Relaxed structures from a DFT study of Se on Si's site at the double Shockley stacking fault (6,2) on (0001) in SiC (P63mc); 4H polytype

They can include metastable forms, forms that only their symmetry keeps from distorting, and reference structures, such as a clean host or a free molecule. Many lattices were held, and may come from another functional. Learned potentials proposed many of the starting structures, and made any amorphous part.

A periodic cell with the fault and a point defect at one site (144 C, 1 Se and 143 Si atoms), relaxed in r2SCAN:
288
Lattice="9.2277 -5.3276 0 0 10.6552 0 -1.538 0.8879 30.1994" pbc="T T T"
Si 7.689 -2.665 0.006
Si 3.075 -0.001 0.006
Si 6.151 -0.001 0.006
Si 1.537 2.663 0.006
Si 4.613 2.663 0.006
Si 7.689 2.663 0.006
Si -0.001 5.327 0.006
Si 3.075 5.327 0.006
Si 6.151 5.327 0.006
Si 1.537 7.99 0.006
Si 4.613 7.99 0.006
Si -0.001 10.654 0.006
C 4.615 -2.664 1.894
C 7.691 -2.664 1.893
C 0.001 -0.001 1.893
C 3.077 -0.001 1.894
C 6.153 -0.001 1.894
C 1.539 2.663 1.894
C 4.615 2.663 1.893
C 7.691 2.663 1.894
C 0.001 5.327 1.894
C 3.077 5.327 1.894
C 6.153 5.327 1.894
C 1.539 7.991 1.893
Si 7.692 -4.44 2.524
Si 3.078 -1.776 2.524
Si 6.154 -1.776 2.524
Si 1.54 0.887 2.524
Si 4.616 0.888 2.524
Si 7.691 0.888 2.524
Si 0.002 3.551 2.524
Si 3.078 3.551 2.524
Si 6.154 3.551 2.524
Si 1.54 6.215 2.524
Si 4.616 6.215 2.524
Si 0.002 8.879 2.524
C 7.693 -4.439 4.417
C 3.08 -1.776 4.417
C 6.155 -1.776 4.417
C 1.542 0.888 4.418
C 4.618 0.888 4.417
C 7.693 0.888 4.418
C 0.004 3.552 4.417
C 3.08 3.552 4.417
C 6.156 3.552 4.417
C 1.542 6.216 4.417
C 4.618 6.216 4.418
C 0.004 8.88 4.417
Si 4.618 -2.663 5.04
Si 7.693 -2.663 5.04
Si 0.004 0 5.04
Si 3.08 0 5.04
Si 6.156 0 5.04
Si 1.542 2.664 5.04
Si 4.618 2.664 5.04
Si 7.694 2.664 5.041
Si 0.004 5.328 5.04
Si 3.08 5.328 5.04
Si 6.156 5.328 5.04
Si 1.542 7.992 5.04
C 4.619 -2.662 6.928
C 7.694 -2.662 6.928
C 0.005 0.001 6.928
C 3.081 0.001 6.928
C 6.157 0.002 6.928
C 1.543 2.666 6.928
C 4.619 2.666 6.928
C 7.695 2.665 6.928
C 0.005 5.329 6.928
C 3.081 5.329 6.928
C 6.157 5.329 6.928
C 1.543 7.993 6.928
Si 6.157 -3.55 7.558
Si 1.544 -0.886 7.558
Si 4.62 -0.886 7.559
Si 7.695 -0.886 7.558
Si 0.005 1.778 7.556
Si 3.082 1.778 7.557
Si 6.157 1.778 7.559
Si 1.544 4.442 7.557
Si 4.619 4.442 7.559
Si 7.695 4.441 7.558
Si 0.005 7.106 7.559
Si 3.081 7.106 7.559
C 6.158 -3.549 9.453
C 1.545 -0.885 9.452
C 4.622 -0.885 9.453
C 7.697 -0.884 9.452
C 0.007 1.779 9.451
C 3.084 1.779 9.451
C 6.159 1.779 9.452
C 1.546 4.444 9.451
C 4.621 4.443 9.453
C 7.697 4.442 9.453
C 0.007 7.107 9.452
C 3.083 7.107 9.452
Si 4.62 -2.66 10.078
Si 7.696 -2.66 10.07
Si 0.007 0.002 10.07
Si 3.085 0.002 10.073
Si 6.159 0.004 10.078
Si 1.548 2.668 10.067
Si 4.622 2.667 10.078
Si 7.697 2.666 10.078
Si 0.007 5.332 10.073
Si 3.084 5.332 10.078
Si 6.158 5.33 10.075
Si 1.546 7.994 10.078
C 4.621 -2.66 11.965
C 7.697 -2.66 11.966
C 0.008 0.003 11.966
C 3.087 0.002 11.966
C 6.159 0.003 11.965
C 1.549 2.669 11.961
C 4.622 2.667 11.965
C 7.698 2.667 11.965
C 0.008 5.334 11.966
C 3.084 5.332 11.964
C 6.156 5.329 11.968
C 1.545 7.995 11.965
Si 1.55 0.892 12.546
Si 0.01 3.559 12.546
Si 7.692 -4.44 12.55
Si 3.082 -1.776 12.592
Si 6.153 -1.77 12.593
Si 4.624 0.893 12.592
Si 7.694 0.892 12.592
Si 6.159 3.55 12.594
Si 3.09 3.559 12.592
Si 1.549 6.221 12.593
Si 4.617 6.222 12.594
Si 0.007 8.876 12.593
C 3.082 -1.77 14.477
C 6.155 -1.773 14.481
C 1.598 0.871 14.463
C 4.622 0.888 14.478
C 7.699 0.888 14.477
C 6.156 3.55 14.479
C 0.016 3.61 14.463
C 3.088 3.558 14.478
C 1.543 6.221 14.478
C 4.615 6.218 14.478
C 7.635 6.183 14.47
C 0.005 8.879 14.481
Si 4.612 -0.882 15.116
Si 7.657 -0.864 15.127
Se 0.001 1.775 15.104
Si 3.125 1.802 15.126
Si 6.157 1.774 15.114
Si 4.626 4.445 15.115
Si 7.689 4.391 15.13
Si 1.586 4.468 15.126
Si 0.005 7.098 15.116
Si 3.078 7.107 15.114
Si 6.11 7.125 15.13
Si 1.544 9.725 15.128
C 4.612 -0.888 16.996
C 7.689 -0.887 16.998
C -0.004 1.773 17.043
C 3.079 1.775 16.997
C 6.152 1.774 16.996
C 1.54 4.442 16.997
C 4.615 4.439 16.996
C 7.687 4.434 17
C 0 7.101 16.996
C 3.075 7.104 16.996
C 6.146 7.102 17
C 1.539 9.765 16.998
Si 7.647 -2.643 17.641
Si 3.078 -0.003 17.629
Si 6.144 0.003 17.629
Si 1.576 2.685 17.638
Si 4.621 2.666 17.629
Si 7.687 2.652 17.631
Si -0.001 5.329 17.629
Si 3.082 5.331 17.629
Si 6.146 5.323 17.63
Si 1.537 7.982 17.629
Si 4.604 7.994 17.631
Si -0.003 10.606 17.641
C 7.686 -2.669 19.511
C 3.07 -0.004 19.51
C 6.146 -0.004 19.511
C 1.528 2.658 19.509
C 4.609 2.66 19.511
C 7.684 2.659 19.512
C -0.006 5.324 19.51
C 3.07 5.324 19.511
C 6.146 5.324 19.511
C 1.532 7.987 19.511
C 4.607 7.988 19.512
C -0.007 10.654 19.511
Si 6.141 -1.778 20.139
Si 1.535 0.882 20.137
Si 4.608 0.884 20.137
Si 7.683 0.884 20.138
Si 3.073 3.55 20.137
Si 6.146 3.547 20.138
Si -0.007 3.551 20.137
Si 1.532 6.212 20.138
Si 4.607 6.212 20.138
Si 7.68 6.209 20.139
Si -0.007 8.87 20.139
Si 3.069 8.875 20.138
C 6.144 -1.78 22.023
C 1.529 0.884 22.022
C 4.606 0.884 22.023
C 7.682 0.884 22.023
C -0.008 3.547 22.022
C 3.067 3.547 22.021
C 6.144 3.548 22.023
C 1.53 6.211 22.023
C 4.606 6.212 22.023
C 7.682 6.212 22.023
C -0.008 8.876 22.023
C 3.068 8.876 22.023
Si 4.606 -0.891 22.653
Si 7.682 -0.892 22.653
Si -0.008 1.772 22.652
Si 3.068 1.772 22.652
Si 6.144 1.772 22.653
Si 1.53 4.436 22.652
Si 4.606 4.436 22.652
Si 7.681 4.436 22.653
Si -0.008 7.099 22.653
Si 3.068 7.1 22.653
Si 6.143 7.099 22.653
Si 1.53 9.763 22.653
C 4.607 -0.891 24.547
C 7.683 -0.891 24.547
C -0.007 1.772 24.546
C 3.068 1.773 24.546
C 6.145 1.772 24.547
C 1.53 4.436 24.546
C 4.606 4.436 24.546
C 7.682 4.436 24.546
C -0.007 7.1 24.547
C 3.068 7.1 24.547
C 6.144 7.1 24.547
C 1.531 9.764 24.547
Si 6.145 -1.779 25.17
Si 1.531 0.885 25.17
Si 4.607 0.885 25.17
Si 7.683 0.885 25.17
Si -0.007 3.549 25.17
Si 3.069 3.548 25.17
Si 6.145 3.549 25.17
Si 1.531 6.212 25.17
Si 4.607 6.212 25.17
Si 7.683 6.212 25.17
Si -0.007 8.876 25.17
Si 3.069 8.876 25.17
C 6.147 -1.778 27.058
C 1.534 0.886 27.058
C 4.609 0.886 27.058
C 7.685 0.886 27.058
C -0.004 3.55 27.058
C 3.071 3.55 27.058
C 6.147 3.55 27.058
C 1.533 6.214 27.058
C 4.609 6.214 27.058
C 7.685 6.214 27.058
C -0.004 8.878 27.058
C 3.072 8.878 27.058
Si 7.686 -2.666 27.688
Si 3.072 -0.002 27.688
Si 6.148 -0.002 27.688
Si 1.534 2.662 27.688
Si 4.61 2.662 27.688
Si 7.686 2.662 27.688
Si -0.004 5.326 27.688
Si 3.072 5.326 27.688
Si 6.148 5.326 27.688
Si 1.534 7.99 27.688
Si 4.61 7.99 27.688
Si -0.004 10.654 27.688
C 7.688 -2.665 29.582
C 3.074 -0.001 29.582
C 6.15 -0.001 29.582
C 1.537 2.663 29.582
C 4.612 2.663 29.582
C 7.688 2.663 29.582
C -0.001 5.327 29.582
C 3.075 5.327 29.582
C 6.15 5.327 29.582
C 1.537 7.99 29.582
C 4.612 7.99 29.582
C -0.001 10.654 29.582

A periodic cell with the fault and a point defect at one site (144 C, 1 Se and 143 Si atoms), relaxed in r2SCAN:
288
Lattice="9.2277 -5.3276 0 0 10.6552 0 -1.538 0.8879 30.1994" pbc="T T T"
Si 7.687 -2.665 0.007
Si 3.074 -0.002 0.007
Si 6.149 -0.002 0.008
Si 9.225 -0.002 0.007
Si 1.536 2.662 0.008
Si 4.612 2.662 0.008
Si 7.688 2.662 0.008
Si 3.074 5.326 0.008
Si 6.15 5.326 0.007
Si 9.226 5.326 0.008
Si 1.536 7.99 0.007
Si 4.612 7.99 0.008
C 4.615 -2.665 1.894
C 7.691 -2.665 1.893
C 0.001 -0.001 1.893
C 3.077 -0.001 1.893
C 6.152 -0.001 1.894
C 1.539 2.663 1.894
C 4.615 2.663 1.894
C 7.69 2.663 1.893
C 0.001 5.327 1.893
C 3.077 5.327 1.894
C 6.153 5.327 1.893
C 1.539 7.99 1.893
Si 7.691 -4.441 2.525
Si 3.077 -1.777 2.525
Si 6.153 -1.777 2.525
Si 1.539 0.887 2.525
Si 4.615 0.887 2.526
Si 7.691 0.887 2.525
Si 0.001 3.551 2.525
Si 3.077 3.551 2.525
Si 6.153 3.551 2.525
Si 1.539 6.215 2.525
Si 4.615 6.214 2.525
Si 0.001 8.878 2.525
C 7.693 -4.44 4.417
C 3.079 -1.776 4.417
C 6.155 -1.776 4.417
C 1.541 0.888 4.417
C 4.617 0.888 4.417
C 7.693 0.888 4.417
C 0.003 3.551 4.417
C 3.079 3.551 4.417
C 6.155 3.552 4.417
C 1.541 6.215 4.417
C 4.617 6.215 4.417
C 0.003 8.879 4.417
Si 4.617 -2.664 5.042
Si 7.693 -2.664 5.042
Si 0.003 0 5.042
Si 3.079 0 5.042
Si 6.155 0 5.042
Si 1.541 2.664 5.042
Si 4.617 2.664 5.042
Si 7.693 2.664 5.042
Si 0.003 5.327 5.042
Si 3.079 5.328 5.042
Si 6.155 5.328 5.042
Si 1.542 7.991 5.042
C 4.619 -2.663 6.928
C 7.695 -2.663 6.928
C 0.005 0.001 6.928
C 3.081 0.001 6.928
C 6.157 0.001 6.928
C 1.543 2.665 6.928
C 4.619 2.665 6.928
C 7.695 2.665 6.927
C 0.005 5.328 6.928
C 3.081 5.329 6.928
C 6.157 5.329 6.928
C 1.543 7.992 6.928
Si 6.157 -3.55 7.56
Si 1.543 -0.887 7.56
Si 4.619 -0.887 7.56
Si 7.695 -0.887 7.56
Si 0.005 1.777 7.559
Si 3.081 1.777 7.559
Si 6.157 1.777 7.559
Si 1.543 4.441 7.559
Si 4.619 4.441 7.56
Si 7.695 4.441 7.56
Si 0.005 7.105 7.56
Si 3.081 7.105 7.56
C 6.159 -3.55 9.452
C 1.545 -0.886 9.452
C 4.621 -0.885 9.452
C 7.697 -0.886 9.452
C 0.007 1.778 9.452
C 3.083 1.778 9.452
C 6.159 1.778 9.452
C 1.545 4.442 9.451
C 4.621 4.442 9.452
C 7.697 4.442 9.452
C 0.007 7.106 9.452
C 3.083 7.106 9.452
Si 4.621 -2.661 10.078
Si 7.697 -2.662 10.077
Si 0.007 0.002 10.077
Si 3.083 0.002 10.077
Si 6.159 0.003 10.077
Si 1.545 2.666 10.075
Si 4.622 2.666 10.076
Si 7.697 2.666 10.078
Si 0.007 5.33 10.076
Si 3.084 5.331 10.076
Si 6.159 5.33 10.078
Si 1.545 7.994 10.077
C 4.622 -2.66 11.965
C 7.697 -2.661 11.965
C 0.007 0.003 11.965
C 3.084 0.003 11.964
C 6.16 0.003 11.964
C 1.546 2.667 11.963
C 4.623 2.667 11.963
C 7.698 2.667 11.964
C 0.008 5.331 11.964
C 3.084 5.332 11.963
C 6.16 5.33 11.965
C 1.546 7.995 11.964
Si 7.696 -4.438 12.589
Si 3.084 -1.773 12.591
Si 6.159 -1.773 12.591
Si 1.546 0.89 12.583
Si 4.623 0.89 12.586
Si 7.697 0.891 12.591
Si 0.007 3.555 12.583
Si 3.086 3.556 12.58
Si 6.161 3.555 12.591
Si 1.546 6.22 12.586
Si 4.623 6.22 12.591
Si 0.008 8.881 12.591
C 7.693 -4.439 14.483
C 3.082 -1.772 14.479
C 6.158 -1.773 14.48
C 1.545 0.89 14.481
C 4.624 0.889 14.48
C 7.697 0.89 14.479
C 0.006 3.554 14.481
C 3.087 3.557 14.476
C 6.159 3.554 14.479
C 1.545 6.222 14.48
C 4.621 6.219 14.479
C 0.007 8.881 14.48
Si 6.154 -3.547 15.105
Si 1.543 -0.892 15.105
Si 4.619 -0.888 15.103
Si 7.69 -0.883 15.105
Si 0.001 1.775 15.062
Si 3.087 1.779 15.057
Si 6.161 1.78 15.104
Si 1.547 4.446 15.057
Si 4.628 4.446 15.103
Si 7.696 4.437 15.105
Si 0.003 7.106 15.103
Si 3.085 7.108 15.104
C 6.151 -3.55 16.992
C 1.541 -0.889 16.995
C 4.618 -0.883 16.991
C 7.691 -0.886 16.995
C -0.058 1.741 16.985
C 3.134 1.758 16.977
C 6.158 1.775 16.992
C 4.625 4.445 16.992
C 7.692 4.436 16.992
C 1.552 4.498 16.977
C 0.007 7.103 16.991
C 3.079 7.107 16.991
Si 4.614 -2.662 17.624
Si 7.646 -2.643 17.64
Si 3.08 -0.043 17.638
Si 6.148 0.005 17.626
Se 1.537 2.662 17.614
Si 4.661 2.689 17.637
Si 7.693 2.661 17.624
Si 6.162 5.332 17.625
Si -0.035 5.351 17.638
Si 3.122 5.354 17.636
Si 1.541 7.984 17.626
Si -0.003 10.605 17.64
C 7.681 -2.666 19.513
C 3.075 -0.003 19.511
C 6.147 -0.001 19.51
C 4.615 2.662 19.51
C 7.687 2.66 19.509
C -0.003 5.327 19.511
C 3.075 5.329 19.51
C 6.15 5.326 19.509
C 1.535 7.987 19.51
C 4.61 7.99 19.508
C -0.006 10.648 19.513
C 1.531 2.659 19.556
Si 6.139 -1.774 20.141
Si 4.613 0.885 20.139
Si 7.679 0.89 20.139
Si 3.111 3.572 20.148
Si 6.156 3.553 20.139
Si 1.535 6.216 20.139
Si 4.618 6.218 20.139
Si 7.682 6.211 20.14
Si -0.005 8.867 20.14
Si 3.072 8.869 20.139
Si 1.533 0.838 20.151
Si -0.046 3.571 20.151
C 6.143 -1.78 22.024
C 1.529 0.886 22.023
C 4.605 0.884 22.022
C 7.681 0.884 22.023
C -0.007 3.546 22.023
C 3.064 3.546 22.021
C 6.144 3.548 22.023
C 1.53 6.211 22.022
C 4.606 6.212 22.023
C 7.681 6.211 22.023
C -0.008 8.874 22.024
C 3.068 8.875 22.023
Si 4.605 -0.892 22.655
Si 7.677 -0.89 22.656
Si -0.012 1.77 22.655
Si 3.07 1.77 22.654
Si 6.144 1.772 22.654
Si 1.529 4.439 22.654
Si 4.609 4.438 22.654
Si 7.682 4.435 22.655
Si -0.009 7.099 22.655
Si 3.068 7.1 22.654
Si 6.143 7.1 22.655
Si 1.529 9.758 22.656
C 4.605 -0.892 24.547
C 7.681 -0.893 24.547
C -0.009 1.772 24.546
C 3.067 1.772 24.545
C 6.143 1.771 24.547
C 1.529 4.435 24.545
C 4.604 4.435 24.545
C 7.681 4.435 24.547
C -0.009 7.099 24.547
C 3.067 7.099 24.547
C 6.143 7.099 24.547
C 1.529 9.764 24.547
Si 6.143 -1.78 25.172
Si 1.53 0.884 25.172
Si 4.606 0.884 25.172
Si 7.682 0.884 25.172
Si -0.008 3.548 25.172
Si 3.067 3.548 25.172
Si 6.143 3.547 25.171
Si 1.53 6.212 25.172
Si 4.605 6.212 25.171
Si 7.681 6.211 25.172
Si -0.009 8.875 25.172
Si 3.068 8.875 25.172
C 6.146 -1.778 27.058
C 1.532 0.885 27.058
C 4.608 0.885 27.058
C 7.684 0.885 27.058
C -0.006 3.549 27.058
C 3.07 3.549 27.058
C 6.146 3.549 27.058
C 1.532 6.213 27.058
C 4.608 6.213 27.058
C 7.684 6.213 27.058
C -0.005 8.877 27.058
C 3.07 8.877 27.058
Si 7.684 -2.666 27.69
Si 3.071 -0.003 27.69
Si 6.146 -0.002 27.69
Si 1.533 2.661 27.69
Si 4.609 2.661 27.69
Si 7.684 2.661 27.69
Si -0.005 5.325 27.69
Si 3.071 5.325 27.69
Si 6.147 5.325 27.69
Si 1.533 7.989 27.69
Si 4.609 7.989 27.69
Si -0.005 10.653 27.69
C 7.687 -2.666 29.582
C 3.073 -0.002 29.582
C 6.149 -0.002 29.582
C 1.535 2.662 29.582
C 4.611 2.662 29.582
C 7.687 2.662 29.582
C -0.003 5.326 29.582
C 3.073 5.326 29.582
C 6.149 5.326 29.582
C 1.535 7.989 29.582
C 4.611 7.99 29.582
C -0.002 10.653 29.582

A periodic cell with the fault and a point defect at one site (144 C, 1 Se and 143 Si atoms), relaxed in r2SCAN:
288
Lattice="9.2277 -5.3276 0 0 10.6552 0 -1.538 0.8879 30.1994" pbc="T T T"
Si 4.613 -2.665 0.003
Si 7.689 -2.665 0.004
Si 3.075 -0.001 0.003
Si 6.151 -0.001 0.003
Si 1.538 2.663 0.003
Si 4.613 2.663 0.003
Si 7.689 2.663 0.003
Si -0.001 5.327 0.003
Si 3.075 5.327 0.003
Si 6.151 5.327 0.004
Si 1.537 7.991 0.004
Si 0 10.654 0.004
C 4.616 -2.665 1.893
C 7.692 -2.665 1.893
C 0.002 -0.001 1.893
C 3.078 -0.001 1.893
C 6.154 -0.001 1.893
C 1.54 2.663 1.893
C 4.616 2.663 1.893
C 7.692 2.663 1.893
C 0.002 5.327 1.893
C 3.078 5.327 1.893
C 6.154 5.327 1.893
C 1.54 7.991 1.893
Si 7.692 -4.44 2.522
Si 3.078 -1.777 2.521
Si 6.154 -1.777 2.522
Si 1.54 0.887 2.521
Si 4.616 0.887 2.521
Si 7.692 0.887 2.522
Si 0.002 3.551 2.521
Si 3.078 3.551 2.521
Si 6.154 3.551 2.521
Si 1.54 6.215 2.522
Si 4.616 6.215 2.522
Si 0.002 8.879 2.522
C 7.694 -4.44 4.417
C 3.08 -1.776 4.417
C 6.156 -1.776 4.417
C 1.542 0.888 4.417
C 4.618 0.888 4.417
C 7.694 0.888 4.417
C 0.004 3.552 4.417
C 3.08 3.552 4.417
C 6.156 3.552 4.417
C 1.542 6.215 4.417
C 4.618 6.215 4.417
C 0.004 8.879 4.417
Si 4.618 -2.664 5.039
Si 7.694 -2.664 5.038
Si 0.004 0 5.037
Si 3.081 0 5.037
Si 6.156 0 5.038
Si 1.542 2.664 5.037
Si 4.619 2.664 5.037
Si 7.694 2.664 5.039
Si 0.004 5.328 5.038
Si 3.08 5.328 5.039
Si 6.156 5.328 5.039
Si 1.542 7.991 5.038
C 4.619 -2.663 6.928
C 7.695 -2.662 6.928
C 0.004 0.001 6.929
C 3.082 0.001 6.928
C 6.158 0.002 6.928
C 1.543 2.666 6.928
C 4.62 2.666 6.927
C 7.695 2.665 6.928
C 0.005 5.33 6.928
C 3.082 5.33 6.928
C 6.157 5.329 6.928
C 1.543 7.993 6.928
Si 3.084 1.779 7.55
Si 6.157 -3.55 7.56
Si 1.543 -0.888 7.552
Si 4.622 -0.888 7.554
Si 7.696 -0.886 7.56
Si 0.004 1.779 7.552
Si 6.158 1.777 7.559
Si 1.544 4.445 7.555
Si 4.62 4.442 7.559
Si 7.692 4.44 7.556
Si 0.005 7.105 7.56
Si 3.082 7.105 7.56
C 6.159 -3.548 9.453
C 1.545 -0.885 9.455
C 4.625 -0.886 9.453
C 7.697 -0.885 9.453
C 0.007 1.779 9.455
C 3.087 1.781 9.45
C 6.16 1.779 9.452
C 1.545 4.447 9.453
C 4.621 4.443 9.452
C 7.692 4.44 9.455
C 0.008 7.106 9.453
C 3.083 7.107 9.452
Si 3.089 0.004 10.035
Si 1.549 2.672 10.036
Si -0.001 10.654 10.039
Si 4.62 -2.664 10.081
Si 7.691 -2.658 10.083
Si 6.163 0.006 10.082
Si 4.629 2.672 10.081
Si 7.697 2.661 10.082
Si 0.004 5.332 10.081
Si 3.087 5.333 10.081
Si 6.154 5.334 10.082
Si 1.545 7.988 10.082
C 4.621 -2.658 11.962
C 7.695 -2.66 11.968
C 3.144 -0.018 11.95
C 6.162 0.002 11.963
C 1.557 2.73 11.951
C 4.628 2.671 11.965
C 7.694 2.661 11.964
C 0.01 5.33 11.963
C 3.083 5.334 11.963
C 6.152 5.332 11.964
C 1.544 7.993 11.967
C -0.065 10.617 11.955
Si 6.152 -1.768 12.606
Se 1.539 0.887 12.592
Si 4.666 0.915 12.617
Si 7.696 0.887 12.603
Si -0.03 3.578 12.618
Si 3.126 3.582 12.617
Si 6.166 3.559 12.605
Si 1.545 6.211 12.606
Si 4.617 6.22 12.603
Si 7.648 6.237 12.62
Si -0.002 8.831 12.619
Si 3.085 8.839 12.618
C 3.08 -1.776 14.484
C 6.153 -1.774 14.483
C 1.539 0.888 14.527
C 4.621 0.889 14.484
C 7.693 0.888 14.482
C 0.002 3.555 14.484
C 3.081 3.557 14.484
C 6.156 3.554 14.482
C 1.54 6.215 14.483
C 4.616 6.218 14.481
C 7.686 6.216 14.486
C -0.001 8.876 14.486
Si 6.144 -3.547 15.12
Si 4.618 -0.889 15.118
Si 7.685 -0.884 15.119
Si -0.04 1.8 15.129
Si 3.117 1.8 15.126
Si 6.162 1.781 15.118
Si 1.54 4.444 15.118
Si 4.623 4.446 15.118
Si 7.686 4.437 15.119
Si 0 7.094 15.12
Si 3.078 7.096 15.119
Si 1.538 9.72 15.129
C 4.611 -0.89 16.996
C 7.686 -0.89 16.998
C -0.001 1.771 16.997
C 3.069 1.772 16.995
C 6.149 1.774 16.997
C 1.535 4.438 16.997
C 4.611 4.438 16.997
C 7.686 4.437 16.997
C -0.003 7.1 16.998
C 3.073 7.101 16.998
C 6.147 7.102 16.998
C 1.533 9.768 16.997
Si 7.681 -2.664 17.627
Si 3.075 -0.004 17.625
Si 6.148 -0.002 17.626
Si 1.534 2.665 17.625
Si 4.614 2.663 17.625
Si 7.687 2.661 17.626
Si -0.004 5.325 17.626
Si 3.072 5.325 17.626
Si 6.148 5.326 17.626
Si 1.533 7.984 17.627
Si 4.61 7.989 17.626
Si -0.009 10.65 17.627
C 7.684 -2.667 19.51
C 3.069 -0.003 19.509
C 6.145 -0.003 19.511
C 1.531 2.66 19.509
C 4.606 2.66 19.509
C 7.683 2.66 19.511
C -0.006 5.324 19.511
C 3.07 5.325 19.511
C 6.145 5.324 19.511
C 1.532 7.989 19.51
C 4.607 7.988 19.511
C -0.006 10.652 19.51
Si 6.145 -1.779 20.135
Si 1.531 0.885 20.134
Si 4.607 0.884 20.134
Si 7.683 0.884 20.135
Si -0.007 3.549 20.135
Si 3.069 3.549 20.134
Si 6.145 3.548 20.135
Si 1.532 6.212 20.135
Si 4.607 6.212 20.135
Si 7.683 6.212 20.135
Si -0.007 8.876 20.135
Si 3.069 8.876 20.135
C 6.144 -1.779 22.023
C 1.53 0.885 22.022
C 4.605 0.885 22.022
C 7.682 0.885 22.023
C -0.008 3.549 22.023
C 3.068 3.549 22.022
C 6.143 3.549 22.023
C 1.53 6.213 22.023
C 4.606 6.213 22.023
C 7.682 6.212 22.023
C -0.008 8.877 22.023
C 3.068 8.877 22.023
Si 4.606 -0.891 22.651
Si 7.682 -0.891 22.651
Si -0.008 1.773 22.651
Si 3.068 1.773 22.651
Si 6.144 1.773 22.651
Si 1.53 4.437 22.651
Si 4.606 4.437 22.65
Si 7.682 4.437 22.651
Si -0.008 7.101 22.651
Si 3.068 7.101 22.651
Si 6.144 7.101 22.651
Si 1.53 9.765 22.651
C 4.607 -0.89 24.546
C 7.683 -0.89 24.546
C -0.006 1.774 24.546
C 3.069 1.774 24.546
C 6.145 1.773 24.546
C 1.532 4.438 24.546
C 4.607 4.437 24.546
C 7.683 4.437 24.547
C -0.006 7.101 24.547
C 3.069 7.101 24.546
C 6.145 7.101 24.547
C 1.531 9.765 24.546
Si 6.146 -1.778 25.168
Si 1.532 0.886 25.168
Si 4.608 0.886 25.168
Si 7.684 0.886 25.168
Si -0.006 3.55 25.168
Si 3.07 3.55 25.168
Si 6.145 3.55 25.168
Si 1.532 6.214 25.168
Si 4.608 6.213 25.168
Si 7.684 6.213 25.168
Si -0.006 8.877 25.168
Si 3.07 8.877 25.168
C 6.148 -1.777 27.058
C 1.534 0.887 27.058
C 4.61 0.887 27.057
C 7.686 0.887 27.057
C -0.004 3.55 27.057
C 3.072 3.55 27.058
C 6.148 3.55 27.057
C 1.534 6.214 27.058
C 4.61 6.214 27.057
C 7.686 6.214 27.058
C -0.004 8.878 27.058
C 3.072 8.878 27.057
Si 7.686 -2.665 27.686
Si 3.073 -0.001 27.686
Si 6.148 -0.001 27.686
Si 1.535 2.663 27.686
Si 4.611 2.663 27.686
Si 7.686 2.663 27.686
Si -0.003 5.326 27.686
Si 3.073 5.326 27.686
Si 6.149 5.326 27.686
Si 1.535 7.99 27.686
Si 4.611 7.99 27.686
Si -0.003 10.654 27.686
C 7.689 -2.665 29.582
C 3.075 -0.001 29.582
C 6.151 -0.001 29.582
C 1.537 2.663 29.582
C 4.613 2.663 29.582
C 7.689 2.663 29.582
C -0.001 5.327 29.582
C 3.075 5.327 29.582
C 6.151 5.327 29.582
C 1.537 7.991 29.582
C 4.613 7.991 29.582
C -0.001 10.654 29.582
